Relaxed crystal structures

HfSi2N4 (R-3m), relaxed in HSE06:
{"group": "R-3m", "cell": {"a": 3.045, "c": 30.042}, "sites": [["Hf", "3a", 0, 0, 0], ["N", "6c", 0, 0, 0.2936], ["Si", "6c", 0, 0, 0.236], ["N", "6c", 0, 0, 0.1125]]}

TiSi2N4 (R-3), relaxed in HSE06:
{"group": "R-3", "cell": {"a": 13.489, "c": 9.123}, "sites": [["Ti", "18f", 0.1889, 0.9767, 0.7516], ["Si", "18f", 0.1932, 0.984, 0.4164], ["Si", "18f", 0.1946, 0.9785, 0.0834], ["N", "18f", 0.203, 0.1255, 0.7498], ["N", "18f", 0.3406, 0.0037, 0.7501], ["N", "18f", 0.1168, 0.8996, 0.9326], ["N", "18f", 0.1191, 0.9096, 0.57]]}

SnSi2N4 (R-3), relaxed in HSE06:
{"group": "R-3", "cell": {"a": 13.837, "c": 9.193}, "sites": [["Sn", "18f", 0.1915, 0.978, 0.752], ["Si", "18f", 0.1947, 0.9878, 0.4164], ["Si", "18f", 0.1933, 0.9765, 0.0847], ["N", "18f", 0.1992, 0.1291, 0.7485], ["N", "18f", 0.3483, 0.0039, 0.7492], ["N", "18f", 0.113, 0.8948, 0.9394], ["N", "18f", 0.1189, 0.9074, 0.5616]]}

TiSi11N16 (Pm), relaxed in HSE06:
{"group": "Pm", "cell": {"a": 7.691, "b": 5.867, "c": 7.631, "beta": 120.21}, "sites": [["Ti", "1a", 0.17, 0, 0.7605], ["Si", "1a", 0.2318, 0, 0.4003], ["Si", "1a", 0.6026, 0, 0.8248], ["N", "1a", 0.3386, 0, 0.0435], ["N", "1a", 0.9708, 0, 0.3056], ["N", "1a", 0.7106, 0, 0.6724], ["N", "1a", 0.3483, 0, 0.6595], ["Si", "1b", 0.1745, 0.5, 0.7694], ["Si", "1b", 0.2287, 0.5, 0.4052], ["Si", "1b", 0.5913, 0.5, 0.8251], ["N", "1b", 0.3336, 0.5, 0.0316], ["N", "1b", 0.9683, 0.5, 0.2991], ["N", "1b", 0.6888, 0.5, 0.6638], ["N", "1b", 0.3313, 0.5, 0.6673], ["Si", "2c", 0.8253, 0.2507, 0.2323], ["Si", "2c", 0.7649, 0.2546, 0.5921], ["Si", "2c", 0.408, 0.2522, 0.1776], ["N", "2c", 0.6728, 0.2497, 0.9691], ["N", "2c", 0.0211, 0.2679, 0.6962], ["N", "2c", 0.2951, 0.2525, 0.3258], ["N", "2c", 0.6669, 0.2522, 0.3329]]}

TaSi4N7 (F-43m), relaxed in HSE06:
{"group": "F-43m", "cell": {"a": 8.147}, "sites": [["Ta", "4a", 0, 0, 0], ["Si", "16e", 0.3799, 0.3799, 0.3799], ["N", "4c", 0.25, 0.25, 0.25], ["N", "24f", 0.2555, 0, 0]]}

TiSi11N16 (Pm), relaxed in HSE06:
{"group": "Pm", "cell": {"a": 15.417, "b": 2.923, "c": 7.638, "beta": 120.15}, "sites": [["Ti", "1a", 0.0851, 0, 0.7646], ["Si", "1a", 0.1144, 0, 0.4], ["Si", "1a", 0.3008, 0, 0.8238], ["N", "1a", 0.1732, 0, 0.0474], ["N", "1a", 0.4847, 0, 0.299], ["N", "1a", 0.3564, 0, 0.6743], ["N", "1a", 0.173, 0, 0.6594], ["Si", "1a", 0.5875, 0, 0.769], ["Si", "1a", 0.6145, 0, 0.406], ["Si", "1a", 0.7938, 0, 0.8259], ["N", "1a", 0.6632, 0, 0.0305], ["N", "1a", 0.9838, 0, 0.3055], ["N", "1a", 0.8403, 0, 0.6615], ["N", "1a", 0.6652, 0, 0.6671], ["Si", "1b", 0.4132, 0.5, 0.231], ["Si", "1b", 0.3889, 0.5, 0.598], ["Si", "1b", 0.2081, 0.5, 0.1855], ["N", "1b", 0.337, 0.5, 0.9684], ["N", "1b", 0.0012, 0.5, 0.6918], ["N", "1b", 0.1463, 0.5, 0.3227], ["N", "1b", 0.3372, 0.5, 0.3385], ["Si", "1b", 0.9107, 0.5, 0.2339], ["Si", "1b", 0.8735, 0.5, 0.5861], ["Si", "1b", 0.7, 0.5, 0.1727], ["N", "1b", 0.834, 0.5, 0.9707], ["N", "1b", 0.5176, 0.5, 0.7021], ["N", "1b", 0.6479, 0.5, 0.3292], ["N", "1b", 0.8292, 0.5, 0.3288]]}

TiSi8N12 (P21/m), relaxed in r2SCAN:
{"group": "P2_1/m", "cell": {"a": 23.324, "b": 2.931, "c": 7.649, "beta": 120.36}, "sites": [["Ti", "2e", 0.0571, 0.25, 0.7512], ["Si", "2e", 0.0852, 0.25, 0.4047], ["Si", "2e", 0.2056, 0.25, 0.8246], ["Si", "2e", 0.3948, 0.25, 0.7691], ["Si", "2e", 0.4119, 0.25, 0.4059], ["Si", "2e", 0.5315, 0.25, 0.8249], ["Si", "2e", 0.7207, 0.25, 0.7695], ["Si", "2e", 0.7374, 0.25, 0.4052], ["Si", "2e", 0.8575, 0.25, 0.8223], ["N", "2e", 0.1172, 0.25, 0.0375], ["N", "2e", 0.3262, 0.25, 0.2992], ["N", "2e", 0.2412, 0.25, 0.6716], ["N", "2e", 0.1208, 0.25, 0.6629], ["N", "2e", 0.4442, 0.25, 0.0317], ["N", "2e", 0.6519, 0.25, 0.3], ["N", "2e", 0.5662, 0.25, 0.6703], ["N", "2e", 0.4461, 0.25, 0.6666], ["N", "2e", 0.7705, 0.25, 0.0321], ["N", "2e", 1.0007, 0.25, 0.3217], ["N", "2e", 0.8944, 0.25, 0.6743], ["N", "2e", 0.772, 0.25, 0.6663]]}

TiGeSi10N16 (Pm), relaxed in r2SCAN:
{"group": "Pm", "cell": {"a": 15.54, "b": 2.94, "c": 7.669, "beta": 120.24}, "sites": [["Ti", "1a", 0.0847, 0, 0.7632], ["Ge", "1a", 0.1137, 0, 0.3929], ["Si", "1a", 0.3034, 0, 0.8238], ["N", "1a", 0.1783, 0, 0.0432], ["N", "1a", 0.4859, 0, 0.2988], ["N", "1a", 0.3559, 0, 0.6692], ["N", "1a", 0.1758, 0, 0.6666], ["Si", "1a", 0.5875, 0, 0.7705], ["Si", "1a", 0.6147, 0, 0.4078], ["Si", "1a", 0.7926, 0, 0.8258], ["N", "1a", 0.662, 0, 0.0321], ["N", "1a", 0.9775, 0, 0.3037], ["N", "1a", 0.8405, 0, 0.6645], ["N", "1a", 0.6646, 0, 0.6681], ["Si", "1b", 0.4156, 0.5, 0.2301], ["Si", "1b", 0.3896, 0.5, 0.5954], ["Si", "1b", 0.2124, 0.5, 0.1787], ["N", "1b", 0.3407, 0.5, 0.9677], ["N", "1b", 0.0005, 0.5, 0.6926], ["N", "1b", 0.1477, 0.5, 0.3062], ["N", "1b", 0.34, 0.5, 0.3367], ["Si", "1b", 0.9063, 0.5, 0.2324], ["Si", "1b", 0.8734, 0.5, 0.5886], ["Si", "1b", 0.6985, 0.5, 0.1742], ["N", "1b", 0.8311, 0.5, 0.9697], ["N", "1b", 0.518, 0.5, 0.7031], ["N", "1b", 0.6478, 0.5, 0.3318], ["N", "1b", 0.8268, 0.5, 0.3303]]}

TiGe2Si9N16 (Pm), relaxed in r2SCAN:
{"group": "Pm", "cell": {"a": 15.604, "b": 2.954, "c": 7.714, "beta": 120.22}, "sites": [["Ti", "1a", 0.0897, 0, 0.7676], ["Si", "1a", 0.1203, 0, 0.4058], ["Si", "1a", 0.304, 0, 0.8251], ["N", "1a", 0.1754, 0, 0.0513], ["N", "1a", 0.483, 0, 0.2977], ["N", "1a", 0.3569, 0, 0.6725], ["N", "1a", 0.1775, 0, 0.6629], ["Si", "1a", 0.5843, 0, 0.769], ["Si", "1a", 0.6115, 0, 0.4059], ["Si", "1a", 0.7865, 0, 0.8261], ["N", "1a", 0.6581, 0, 0.0299], ["N", "1a", 0.9917, 0, 0.3124], ["N", "1a", 0.8388, 0, 0.6775], ["N", "1a", 0.66, 0, 0.6648], ["Si", "1b", 0.4128, 0.5, 0.2301], ["Si", "1b", 0.3885, 0.5, 0.5961], ["Si", "1b", 0.2097, 0.5, 0.1871], ["N", "1b", 0.3393, 0.5, 0.9684], ["N", "1b", 0.007, 0.5, 0.6952], ["N", "1b", 0.1508, 0.5, 0.3279], ["N", "1b", 0.3378, 0.5, 0.338], ["Ge", "1b", 0.9118, 0.5, 0.2359], ["Ge", "1b", 0.8734, 0.5, 0.5947], ["Si", "1b", 0.6952, 0.5, 0.1713], ["N", "1b", 0.8239, 0.5, 0.9635], ["N", "1b", 0.5159, 0.5, 0.702], ["N", "1b", 0.6455, 0.5, 0.3311], ["N", "1b", 0.823, 0.5, 0.3254]]}

TiSi8N12 (Pm), relaxed in r2SCAN:
{"group": "Pm", "cell": {"a": 23.067, "b": 2.931, "c": 7.653, "beta": 119.27}, "sites": [["Ti", "1a", 0.062, 0, 0.7651], ["Ti", "1a", 0.2064, 0, 0.8338], ["Si", "1a", 0.0792, 0, 0.3812], ["Si", "1a", 0.4044, 0, 0.7819], ["Si", "1a", 0.423, 0, 0.4214], ["Si", "1a", 0.5419, 0, 0.8315], ["Si", "1a", 0.7298, 0, 0.7639], ["Si", "1a", 0.7488, 0, 0.4007], ["Si", "1a", 0.8665, 0, 0.812], ["Si", "1b", 0.2904, 0.5, 0.2564], ["Si", "1b", 0.2715, 0.5, 0.6065], ["Si", "1b", 0.1504, 0.5, 0.1871], ["Si", "1b", 0.6161, 0.5, 0.2323], ["Si", "1b", 0.5973, 0.5, 0.5944], ["Si", "1b", 0.4785, 0.5, 0.1837], ["Si", "1b", 0.9443, 0.5, 0.2137], ["Si", "1b", 0.9202, 0.5, 0.5723], ["Si", "1b", 0.8054, 0.5, 0.1644], ["N", "1a", 0.1287, 0, 0.0457], ["N", "1a", 0.3375, 0, 0.3236], ["N", "1a", 0.2493, 0, 0.6759], ["N", "1a", 0.1137, 0, 0.6375], ["N", "1a", 0.4538, 0, 0.0416], ["N", "1a", 0.663, 0, 0.2986], ["N", "1a", 0.5755, 0, 0.6716], ["N", "1a", 0.4567, 0, 0.6793], ["N", "1a", 0.7806, 0, 0.0229], ["N", "1a", 0.9921, 0, 0.2781], ["N", "1a", 0.897, 0, 0.6453], ["N", "1a", 0.7812, 0, 0.6589], ["N", "1b", 0.2395, 0.5, 1.0015], ["N", "1b", 0.0055, 0.5, 0.687], ["N", "1b", 0.1035, 0.5, 0.3104], ["N", "1b", 0.2356, 0.5, 0.3487], ["N", "1b", 0.5667, 0.5, 0.9732], ["N", "1b", 0.3576, 0.5, 0.7135], ["N", "1b", 0.4445, 0.5, 0.3426], ["N", "1b", 0.564, 0.5, 0.3363], ["N", "1b", 0.8926, 0.5, 0.9544], ["N", "1b", 0.6831, 0.5, 0.6988], ["N", "1b", 0.7709, 0.5, 0.3226], ["N", "1b", 0.8914, 0.5, 0.3165]]}

TiSi17N24 (Pm), relaxed in r2SCAN:
{"group": "Pm", "cell": {"a": 13.285, "b": 2.918, "c": 13.274, "beta": 120.34}, "sites": [["Ti", "1a", 0.3117, 0, 0.4531], ["Si", "1a", 0.6477, 0, 0.1189], ["Si", "1a", 0.9817, 0, 0.7892], ["Si", "1a", 0.2087, 0, 0.1886], ["Si", "1a", 0.5464, 0, 0.8619], ["Si", "1a", 0.8768, 0, 0.5275], ["Si", "1a", 0.475, 0, 0.3476], ["Si", "1a", 0.8074, 0, 0.0192], ["Si", "1a", 0.1359, 0, 0.687], ["Si", "1b", 0.6849, 0.5, 0.546], ["Si", "1b", 0.3512, 0.5, 0.8775], ["Si", "1b", 0.0184, 0.5, 0.2152], ["Si", "1b", 0.7909, 0.5, 0.8087], ["Si", "1b", 0.4565, 0.5, 0.1369], ["Si", "1b", 0.1092, 0.5, 0.4741], ["Si", "1b", 0.5343, 0.5, 0.6548], ["Si", "1b", 0.1943, 0.5, 0.9791], ["Si", "1b", 0.8558, 0.5, 0.3145], ["N", "1a", 0.4643, 0, 0.5861], ["N", "1a", 0.7837, 0, 0.2444], ["N", "1a", 0.1225, 0, 0.9082], ["N", "1a", 0.0916, 0, 0.2151], ["N", "1a", 0.4219, 0, 0.8747], ["N", "1a", 0.7552, 0, 0.5438], ["N", "1a", 0.4618, 0, 0.2105], ["N", "1a", 0.7925, 0, 0.8813], ["N", "1a", 0.1115, 0, 0.5461], ["N", "1a", 0.3345, 0, 0.3223], ["N", "1a", 0.6685, 0, 0.0006], ["N", "1a", -0.0029, 0, 0.6676], ["N", "1b", 0.5469, 0.5, 0.4208], ["N", "1b", 0.2111, 0.5, 0.7558], ["N", "1b", 0.8808, 0.5, 0.0903], ["N", "1b", 0.9134, 0.5, 0.7942], ["N", "1b", 0.5766, 0.5, 0.1185], ["N", "1b", 0.2304, 0.5, 0.4601], ["N", "1b", 0.5462, 0.5, 0.7909], ["N", "1b", 0.2024, 0.5, 0.114], ["N", "1b", 0.8733, 0.5, 0.4537], ["N", "1b", 0.6711, 0.5, 0.6692], ["N", "1b", 0.3337, 0.5, -0.0013], ["N", "1b", 0.9942, 0.5, 0.3322]]}

TiGe3Si8N16 (Pm), relaxed in HSE06:
{"group": "Pm", "cell": {"a": 15.653, "b": 2.964, "c": 7.748, "beta": 120.24}, "sites": [["Ti", "1a", 0.0832, 0, 0.7662], ["Si", "1a", 0.1207, 0, 0.412], ["Si", "1a", 0.2983, 0, 0.8314], ["N", "1a", 0.1674, 0, 0.0492], ["N", "1a", 0.4769, 0, 0.2944], ["N", "1a", 0.3565, 0, 0.6921], ["N", "1a", 0.1726, 0, 0.6671], ["Si", "1a", 0.5918, 0, 0.7702], ["Ge", "1a", 0.6119, 0, 0.3962], ["Si", "1a", 0.7949, 0, 0.8186], ["N", "1a", 0.6685, 0, 0.028], ["N", "1a", 0.9928, 0, 0.3116], ["N", "1a", 0.8402, 0, 0.655], ["N", "1a", 0.6679, 0, 0.6691], ["Si", "1b", 0.4081, 0.5, 0.2287], ["Ge", "1b", 0.3894, 0.5, 0.6045], ["Si", "1b", 0.205, 0.5, 0.1861], ["N", "1b", 0.3319, 0.5, 0.9705], ["N", "1b", 0.0005, 0.5, 0.6892], ["N", "1b", 0.1527, 0.5, 0.3381], ["N", "1b", 0.3325, 0.5, 0.3318], ["Ge", "1b", 0.9145, 0.5, 0.2326], ["Si", "1b", 0.8736, 0.5, 0.583], ["Si", "1b", 0.7023, 0.5, 0.1663], ["N", "1b", 0.8342, 0.5, 0.9577], ["N", "1b", 0.5239, 0.5, 0.7051], ["N", "1b", 0.6461, 0.5, 0.3097], ["N", "1b", 0.8285, 0.5, 0.3291]]}
